Relaxed crystal structures

FeCo (Fd-3m), relaxed in r2SCAN:
{"group": "Fd-3m", "origin": 2, "cell": {"a": 5.663}, "sites": [["Fe", "8a", 0.125, 0.125, 0.125], ["Co", "8b", 0.375, 0.375, 0.375]]}

FeGe (C2/m), relaxed in r2SCAN:
{"group": "C2/m", "cell": {"a": 11.754, "b": 4.028, "c": 4.947, "beta": 104.42}, "sites": [["Fe", "2a", 0, 0, 0], ["Fe", "2c", 0, 0, 0.5], ["Fe", "4i", 0.2031, 0, 0.3712], ["Ge", "4i", 0.1898, 0, 0.8573], ["Ge", "4i", 0.4339, 0, 0.7076]]}

FeB (Pnma), relaxed in r2SCAN:
{"group": "Pnma", "cell": {"a": 5.488, "b": 2.926, "c": 4.05}, "sites": [["Fe", "4c", 0.1806, 0.25, 0.1207], ["B", "4c", 0.0357, 0.25, 0.6155]]}

FeCd (P6/mmm), relaxed in r2SCAN:
{"group": "P6/mmm", "cell": {"a": 5.138, "c": 9.581}, "sites": [["Fe", "6i", 0.5, 0, 0.2539], ["Cd", "2c", "1/3", "2/3", 0], ["Cd", "2d", "1/3", "2/3", 0.5], ["Cd", "2e", 0, 0, 0.1629]]}
